Mg4IrCu (I422)

The starting structure is a guess, made by putting other elements into another crystal's structure, and relaxing or resizing it with learned potentials.

Our DFT code relaxed the cell in r2SCAN, with our DFT code's soft PAW datasets, plane waves to 500 eV, Gaussian smearing of 0.1 eV. A copy was also relaxed with the hybrid HSE06 (our DFT code), PBEsol (our DFT code) and the machine-learned potential PET-OMAD-S.

Computing times, on virtual CPUs of a shared AMD EPYC server
Method | k-points | One run
r2SCAN (our DFT code) | 10×10×10 | 83 s on 1 CPU
r2SCAN (VASP) | 10×10×10 | not given
PBEsol (our DFT code) | 10×10×10 | 48 s on 1 CPU
r2SCAN+SOC (our DFT code) | 10×10×10 | 90 s on 2 CPUs
HSE06 (our DFT code) | 8×8×8 | 47 s on 8 CPUs
HISS (our DFT code) | 8×8×8 | 54 s on 8 CPUs
PET-OMAD-S | n/a | under 1 s on 1 CPU
One run is the wall time to compute the 6-atom cell from scratch, at fixed geometry with those k-points, plus any analysis of its bands, orbitals and charges, which differs between methods.

HSE06 tends to make a metal's bands too wide and its moments too large, so a GGA is often nearer to measurement. The density of states is a broadened average over interpolated bands, and can be 20% or more from the value at the Fermi level itself.

Property | r2SCAN | HSE06 | PBEsol | PET-OMAD-S
Formation energy (eV/atom) | −0.280 | −0.318 | −0.242 | −0.239
Volume per atom (Å³) | 17.97 | 18.19 | 17.87 | 17.82
Bulk modulus (GPa) | n/a | 69 | 72 | 69
Density of states at E_F (states/eV per atom) | 0.20 | 0.14 | 0.23 | n/a
Shear modulus (GPa) | n/a | 42 | 39 | 31
Debye temperature from elasticity (K) | n/a | 352 | 339 | 305
Highest phonon at Γ (cm⁻¹) | 300 | 298 | 299 | 294

It has no band gap in r2SCAN. It has none in HSE06 or HISS either.

At 0 K, r2SCAN finds no imaginary vibration at the zone centre.

The crystal is tetragonal (I422). Its primitive cell in fractional coordinates:
a, b, c = 5.223, 5.223, 5.223 Å; α, β, γ = 105.35°, 105.35°, 118.08°
Mg 0.9275 0.4275 0.8549
Mg 0.4275 0.5725 0.5
Mg 0.5725 0.0725 0.1451
Mg 0.0725 0.9275 0.5
Cu 0.5 0.5 0
Ir 0 0 0